Relaxed structures from a DFT study of cyclo[CH2CH2CH2CH2CH] adsorbed on Ni(111)

They can include metastable forms and reference structures, such as a clean host or a free molecule. Learned potentials proposed many of the starting structures, and made any amorphous part.

A slab (C5H9Ni64, net moment 39 μB), relaxed in rev-vdW-DF2 with the first 32 atoms held:
78
Lattice="9.8909 0 0 -4.9455 8.5658 0 0 0 25" pbc="T T F"
Ni 0 0 6
Ni 2.473 0 6
Ni 4.946 0 6
Ni 7.418 0 6
Ni -1.236 2.141 6
Ni 1.236 2.141 6
Ni 3.709 2.141 6
Ni 6.182 2.141 6
Ni -2.473 4.283 6
Ni 0 4.283 6
Ni 2.473 4.283 6
Ni 4.946 4.283 6
Ni -3.709 6.424 6
Ni -1.236 6.424 6
Ni 1.236 6.424 6
Ni 3.709 6.424 6
Ni 0 1.428 8.019
Ni 2.473 1.428 8.019
Ni 4.946 1.428 8.019
Ni 7.418 1.428 8.019
Ni -1.236 3.569 8.019
Ni 1.236 3.569 8.019
Ni 3.709 3.569 8.019
Ni 6.182 3.569 8.019
Ni -2.473 5.71 8.019
Ni 0 5.71 8.019
Ni 2.473 5.71 8.019
Ni 4.946 5.71 8.019
Ni -3.709 7.852 8.019
Ni -1.236 7.852 8.019
Ni 1.236 7.852 8.019
Ni 3.709 7.852 8.019
Ni 1.239 0.732 10.049
Ni 3.711 0.71 10.017
Ni 6.187 0.712 10.028
Ni 8.662 0.712 10.021
Ni 4.952 2.857 10.019
Ni 7.426 2.855 10.022
Ni -1.219 4.985 10.04
Ni 1.239 4.989 10.049
Ni 3.698 4.984 10.049
Ni 6.183 4.997 10.021
Ni -2.474 7.134 10.016
Ni 0.002 7.134 10.02
Ni 2.481 7.135 10.022
Ni 4.95 7.135 10.023
Ni 0.017 2.855 10.076
Ni 2.469 2.852 10.057
Ni 3.765 2.117 11.992
Ni 6.189 2.138 12.028
Ni 8.62 2.115 12.012
Ni 4.961 4.279 12.022
Ni 7.404 4.28 12.007
Ni -3.707 6.421 12.023
Ni -1.24 6.438 12.005
Ni 3.718 6.429 12.024
Ni 1.246 6.466 12
Ni -2.453 8.543 12.001
Ni 0.01 8.563 12.026
Ni 2.478 8.562 12.029
Ni 4.938 8.55 12.012
Ni -0.007 4.296 12.116
Ni 2.489 4.286 12.099
Ni 1.243 2.131 12.176
H 1.369 1.284 13.813
C 1.417 3.558 13.758
H -0.575 4.719 13.818
H 2.335 4.207 13.925
C 1.649 2.199 14.455
C 0.206 4.203 14.472
H -1.134 2.507 14.581
H 2.711 2.038 14.688
H 0.556 5.025 15.119
C -0.459 3.069 15.257
C 0.712 2.179 15.675
H 0.406 1.161 15.957
H -1.062 3.434 16.1
H 1.243 2.624 16.534

A slab (C5H9Ni64, net moment 39.1 μB), relaxed in rev-vdW-DF2 with the first 32 atoms held:
78
Lattice="9.8909 0 0 -4.9455 8.5658 0 0 0 25" pbc="T T F"
Ni 0 0 6
Ni 2.473 0 6
Ni 4.946 0 6
Ni 7.418 0 6
Ni -1.236 2.141 6
Ni 1.236 2.141 6
Ni 3.709 2.141 6
Ni 6.182 2.141 6
Ni -2.473 4.283 6
Ni 0 4.283 6
Ni 2.473 4.283 6
Ni 4.946 4.283 6
Ni -3.709 6.424 6
Ni -1.236 6.424 6
Ni 1.236 6.424 6
Ni 3.709 6.424 6
Ni 0 1.428 8.019
Ni 2.473 1.428 8.019
Ni 4.946 1.428 8.019
Ni 7.418 1.428 8.019
Ni -1.236 3.569 8.019
Ni 1.236 3.569 8.019
Ni 3.709 3.569 8.019
Ni 6.182 3.569 8.019
Ni -2.473 5.71 8.019
Ni 0 5.71 8.019
Ni 2.473 5.71 8.019
Ni 4.946 5.71 8.019
Ni -3.709 7.852 8.019
Ni -1.236 7.852 8.019
Ni 1.236 7.852 8.019
Ni 3.709 7.852 8.019
Ni 1.242 0.711 10.019
Ni 3.713 0.706 10.023
Ni 6.184 0.705 10.024
Ni 8.655 0.711 10.025
Ni 0.003 2.854 10.03
Ni 2.48 2.853 10.024
Ni 4.949 2.86 10.033
Ni 7.42 2.853 10.026
Ni -1.233 4.997 10.024
Ni 1.24 4.997 10.027
Ni 3.715 4.999 10.045
Ni 6.184 4.998 10.043
Ni -2.487 7.123 10.049
Ni 0.002 7.133 10.032
Ni 4.952 7.13 10.043
Ni 2.491 7.125 10.057
Ni 0.008 0.04 11.999
Ni 7.41 0.011 12.024
Ni -1.232 2.143 12.029
Ni 1.242 2.144 12.024
Ni 3.704 2.124 12.019
Ni 6.192 2.121 12.015
Ni 4.957 4.241 12.046
Ni -2.442 4.27 12.013
Ni 0.004 4.283 12.029
Ni 2.455 4.269 12.011
Ni -1.243 6.42 12.026
Ni 1.231 6.42 12.03
Ni -2.467 8.563 12.009
Ni -0.001 8.559 12.029
Ni 3.718 6.443 12.106
Ni 6.149 6.409 12.143
C 5.043 6.205 13.833
H 3.925 6.486 13.846
H 5.05 3.923 13.941
H -3.913 8.155 14.42
H 7.318 4.369 14.54
C 5.193 4.854 14.558
H -2.059 6.622 14.692
C 5.731 7.165 14.835
C 6.592 4.886 15.197
H 4.398 4.778 15.325
C -2.929 6.388 15.33
H 5.027 7.336 15.675
H 6.601 4.357 16.16
H -2.663 6.665 16.36

A slab (C5H9Ni64, net moment 39 μB), relaxed in rev-vdW-DF2 with the first 32 atoms held:
78
Lattice="9.8909 0 0 -4.9455 8.5658 0 0 0 25" pbc="T T F"
Ni 0 0 6
Ni 2.473 0 6
Ni 4.946 0 6
Ni 7.418 0 6
Ni -1.236 2.141 6
Ni 1.236 2.141 6
Ni 3.709 2.141 6
Ni 6.182 2.141 6
Ni -2.473 4.283 6
Ni 0 4.283 6
Ni 2.473 4.283 6
Ni 4.946 4.283 6
Ni -3.709 6.424 6
Ni -1.236 6.424 6
Ni 1.236 6.424 6
Ni 3.709 6.424 6
Ni 0 1.428 8.019
Ni 2.473 1.428 8.019
Ni 4.946 1.428 8.019
Ni 7.418 1.428 8.019
Ni -1.236 3.569 8.019
Ni 1.236 3.569 8.019
Ni 3.709 3.569 8.019
Ni 6.182 3.569 8.019
Ni -2.473 5.71 8.019
Ni 0 5.71 8.019
Ni 2.473 5.71 8.019
Ni 4.946 5.71 8.019
Ni -3.709 7.852 8.019
Ni -1.236 7.852 8.019
Ni 1.236 7.852 8.019
Ni 3.709 7.852 8.019
Ni 1.242 0.707 10.028
Ni 3.712 0.71 10.023
Ni 6.187 0.709 10.028
Ni 8.66 0.709 10.026
Ni 0.004 2.854 10.025
Ni 2.476 2.852 10.028
Ni 4.952 2.852 10.031
Ni 7.425 2.857 10.032
Ni -1.231 5.009 10.05
Ni 1.241 4.998 10.03
Ni 3.715 4.996 10.029
Ni 6.188 4.995 10.028
Ni -2.455 7.128 10.049
Ni -0.004 7.127 10.05
Ni 2.47 7.132 10.04
Ni 4.952 7.136 10.028
Ni 2.477 0.001 12.018
Ni 4.948 0.022 12.007
Ni 7.428 0.006 12.022
Ni -1.23 2.13 12.021
Ni 1.245 2.133 12.026
Ni 3.714 2.143 12.027
Ni 6.188 2.142 12.03
Ni -2.47 4.281 12.028
Ni 0.013 4.255 12.01
Ni 2.489 4.274 12.02
Ni 4.95 4.28 12.027
Ni -3.708 6.426 12.017
Ni 3.72 6.421 12.028
Ni -4.941 8.563 12.028
Ni 1.237 6.423 12.057
Ni -1.216 6.418 12.213
H 1.209 6.288 13.921
H -2.321 4.554 14.232
C -1.031 6.395 14.175
H -1.617 7.303 14.395
H 0.016 3.784 14.468
C 0.412 6.518 14.697
C -1.626 5.147 14.862
H 0.653 7.537 15.036
C -0.413 4.342 15.328
H -2.228 5.474 15.733
C 0.568 5.427 15.776
H 1.606 5.074 15.871
H -0.649 3.604 16.108
H 0.258 5.832 16.755

A slab (C5H9Ni64, net moment 39.1 μB), relaxed in rev-vdW-DF2 with the first 32 atoms held:
78
Lattice="9.8909 0 0 -4.9455 8.5658 0 0 0 25" pbc="T T F"
Ni 0 0 6
Ni 2.473 0 6
Ni 4.946 0 6
Ni 7.418 0 6
Ni -1.236 2.141 6
Ni 1.236 2.141 6
Ni 3.709 2.141 6
Ni 6.182 2.141 6
Ni -2.473 4.283 6
Ni 0 4.283 6
Ni 2.473 4.283 6
Ni 4.946 4.283 6
Ni -3.709 6.424 6
Ni -1.236 6.424 6
Ni 1.236 6.424 6
Ni 3.709 6.424 6
Ni 0 1.428 8.019
Ni 2.473 1.428 8.019
Ni 4.946 1.428 8.019
Ni 7.418 1.428 8.019
Ni -1.236 3.569 8.019
Ni 1.236 3.569 8.019
Ni 3.709 3.569 8.019
Ni 6.182 3.569 8.019
Ni -2.473 5.71 8.019
Ni 0 5.71 8.019
Ni 2.473 5.71 8.019
Ni 4.946 5.71 8.019
Ni -3.709 7.852 8.019
Ni -1.236 7.852 8.019
Ni 1.236 7.852 8.019
Ni 3.709 7.852 8.019
Ni 1.24 0.712 10.022
Ni 3.712 0.709 10.029
Ni 6.185 0.711 10.027
Ni 8.659 0.709 10.029
Ni 0.002 2.853 10.029
Ni 2.479 2.853 10.029
Ni 4.951 2.857 10.028
Ni 7.42 2.857 10.028
Ni -1.235 4.995 10.028
Ni 1.24 4.997 10.029
Ni 3.715 4.996 10.029
Ni -2.481 7.128 10.047
Ni 0 7.136 10.032
Ni 2.481 7.136 10.032
Ni 4.962 7.128 10.048
Ni 6.186 5.011 10.056
Ni -0.003 0.011 12.013
Ni 2.481 0.01 12.011
Ni 4.952 0.001 12.029
Ni 7.418 0.001 12.028
Ni -1.233 2.141 12.026
Ni 1.24 2.147 12.024
Ni 3.712 2.142 12.027
Ni 6.185 2.132 12.02
Ni -2.467 4.274 12.024
Ni 0.008 4.281 12.024
Ni 2.472 4.28 12.024
Ni 4.948 4.274 12.023
Ni -1.23 6.425 12.025
Ni 1.24 6.423 12.029
Ni 3.709 6.425 12.026
Ni -3.705 6.442 12.229
C -3.707 6.759 14.188
H 5.036 4.007 14.308
H 7.346 4.013 14.314
H -3.709 7.86 14.28
H -1.545 6.215 14.379
H 4.025 6.203 14.368
C -2.515 6.117 14.903
C 4.992 6.111 14.897
C 5.413 4.651 15.134
C 6.963 4.655 15.138
H -2.39 6.638 15.875
H 4.859 6.631 15.868
H 4.981 4.239 16.058
H 7.392 4.245 16.064

A slab (C5H9Ni64, net moment 39 μB), relaxed in rev-vdW-DF2 with the first 32 atoms held:
78
Lattice="9.8909 0 0 -4.9455 8.5658 0 0 0 25" pbc="T T F"
Ni 0 0 6
Ni 2.473 0 6
Ni 4.946 0 6
Ni 7.418 0 6
Ni -1.236 2.141 6
Ni 1.236 2.141 6
Ni 3.709 2.141 6
Ni 6.182 2.141 6
Ni -2.473 4.283 6
Ni 0 4.283 6
Ni 2.473 4.283 6
Ni 4.946 4.283 6
Ni -3.709 6.424 6
Ni -1.236 6.424 6
Ni 1.236 6.424 6
Ni 3.709 6.424 6
Ni 0 1.428 8.019
Ni 2.473 1.428 8.019
Ni 4.946 1.428 8.019
Ni 7.418 1.428 8.019
Ni -1.236 3.569 8.019
Ni 1.236 3.569 8.019
Ni 3.709 3.569 8.019
Ni 6.182 3.569 8.019
Ni -2.473 5.71 8.019
Ni 0 5.71 8.019
Ni 2.473 5.71 8.019
Ni 4.946 5.71 8.019
Ni -3.709 7.852 8.019
Ni -1.236 7.852 8.019
Ni 1.236 7.852 8.019
Ni 3.709 7.852 8.019
Ni 1.238 0.713 10.025
Ni 3.711 0.713 10.029
Ni 6.187 0.712 10.025
Ni 8.657 0.727 10.049
Ni -0.01 2.846 10.045
Ni 2.472 2.855 10.029
Ni 4.95 2.855 10.026
Ni -1.236 4.991 10.031
Ni 1.239 4.993 10.026
Ni 3.712 4.997 10.027
Ni 6.191 4.99 10.04
Ni -2.471 7.135 10.03
Ni 0.005 7.134 10.027
Ni 2.479 7.141 10.031
Ni 4.947 7.138 10.03
Ni 7.433 2.849 10.053
Ni 1.241 2.139 12.019
Ni 3.702 2.139 12.026
Ni 6.155 2.135 12.012
Ni 0.02 4.288 12.006
Ni 2.477 4.284 12.028
Ni 4.934 4.284 12.022
Ni -3.709 6.427 12.028
Ni -1.233 6.431 12.019
Ni 1.239 6.424 12.028
Ni 3.712 6.422 12.028
Ni -4.936 8.562 12.017
Ni -2.471 8.564 12.028
Ni -0.006 8.558 12.019
Ni 2.476 8.563 12.024
Ni 7.418 4.278 12.057
Ni 8.646 2.15 12.216
H 7.424 4.241 13.926
H 7.579 0.271 14.233
C 8.549 2.298 14.181
H 5.759 1.943 14.401
H -0.265 2.217 14.401
C -1.931 3.619 14.709
C 7.737 1.174 14.858
H -1.154 4.3 15.092
C 6.43 1.841 15.283
H 8.294 0.821 15.748
C 6.885 3.228 15.744
H 6.07 3.963 15.803
H 5.875 1.276 16.046
H 7.347 3.155 16.744
